Relaxed crystal structures

Na3Y(BO3)2 (P21/c), relaxed in r2SCAN:
{"group": "P2_1/c", "cell": {"a": 6.467, "b": 8.485, "c": 11.989, "beta": 118.14}, "sites": [["Na", "4e", 0.0594, 0.2031, 0.0698], ["Na", "4e", 0.3302, 0.556, 0.1133], ["Na", "4e", 0.3986, 0.7001, 0.383], ["Y", "4e", 0.0961, 0.1273, 0.8279], ["B", "4e", 0.1704, 0.0575, 0.3796], ["B", "4e", 0.3624, 0.5882, 0.624], ["O", "4e", 0.079, 0.1159, 0.256], ["O", "4e", 0.1424, 0.5998, 0.8935], ["O", "4e", 0.2355, 0.6914, 0.6575], ["O", "4e", 0.2529, 0.5083, 0.5101], ["O", "4e", 0.2701, 0.1637, 0.4766], ["O", "4e", 0.4014, 0.0638, 0.7972]]}

Na3Sc(BO3)2 (Pnnm), relaxed in r2SCAN:
{"group": "Pnnm", "cell": {"a": 8.927, "b": 6.022, "c": 5.213}, "sites": [["Sc", "2a", 0, 0, 0], ["Na", "2c", 0, 0.5, 0], ["Na", "4g", 0.6701, 0.2606, 0], ["B", "4g", 0.3373, 0.2541, 0], ["O", "4g", 0.1876, 0.2024, 0], ["O", "8h", 0.4119, 0.2799, 0.2281]]}

Li3Sc(BO3)2 (P21/c), relaxed in r2SCAN:
{"group": "P2_1/n", "cell": {"a": 4.708, "b": 5.938, "c": 8.301, "beta": 89.35}, "sites": [["Sc", "2a", 0, 0, 0], ["Li", "2c", 0, 0.5, 0], ["Li", "4e", 0.058, 0.2557, 0.6545], ["B", "4e", 0.0493, 0.2996, 0.3016], ["O", "4e", 0.1561, 0.2475, 0.1503], ["O", "4e", 0.21, 0.2495, 0.4345], ["O", "4e", -0.2086, 0.4096, 0.3125]]}

Li3Y(BO3)2 (P21/c), relaxed in r2SCAN:
{"group": "P2_1/n", "cell": {"a": 4.789, "b": 6.199, "c": 8.405, "beta": 88.46}, "sites": [["Y", "2a", 0, 0, 0], ["Li", "2c", 0, 0.5, 0], ["Li", "4e", -0.0203, 0.2481, 0.7053], ["B", "4e", 0.0113, 0.1797, 0.3778], ["O", "4e", 0.1393, 0.0749, 0.25], ["O", "4e", 0.1709, 0.2424, 0.5047], ["O", "4e", -0.2712, 0.2197, 0.383]]}

Li3Sb(BO3)2 (P21/c), relaxed in r2SCAN:
{"group": "P2_1/n", "cell": {"a": 4.76, "b": 6.219, "c": 8.472, "beta": 87.81}, "sites": [["Sb", "2a", 0, 0, 0], ["Li", "2c", 0, 0.5, 0], ["Li", "4e", -0.0187, 0.2499, 0.7048], ["B", "4e", 0.0153, 0.1746, 0.3758], ["O", "4e", 0.1544, 0.0646, 0.2537], ["O", "4e", 0.1688, 0.2354, 0.5045], ["O", "4e", -0.2683, 0.2143, 0.3748]]}

Li3Lu(BO3)2 (P-3), relaxed in r2SCAN:
{"group": "P-3", "cell": {"a": 4.892, "c": 5.786}, "sites": [["Lu", "1a", 0, 0, 0], ["Li", "1b", 0, 0, 0.5], ["Li", "2d", "1/3", "2/3", 0.6931], ["B", "2d", "1/3", "2/3", 0.2466], ["O", "6g", 0.306, 0.372, 0.2495]]}

Li3Lu(BO3)2 (P-3), relaxed in HSE06:
{"group": "P-3", "cell": {"a": 4.89, "c": 5.846}, "sites": [["Lu", "1a", 0, 0, 0], ["Li", "1b", 0, 0, 0.5], ["Li", "2d", "1/3", "2/3", 0.6978], ["B", "2d", "1/3", "2/3", 0.2465], ["O", "6g", 0.3063, 0.3727, 0.2483]]}

Na3Y(BO3)2 (P21/c), relaxed in r2SCAN:
{"group": "P2_1/n", "cell": {"a": 5.143, "b": 9.384, "c": 6.111, "beta": 103.42}, "sites": [["Y", "2a", 0, 0, 0], ["Na", "2d", 0, 0, 0.5], ["Na", "4e", -0.0151, 0.6662, 0.2192], ["B", "4e", -0.0104, 0.3262, 0.2618], ["O", "4e", -0.0123, 0.1803, 0.2333], ["O", "4e", 0.1886, 0.4078, 0.2072], ["O", "4e", -0.2107, 0.3882, 0.3438]]}
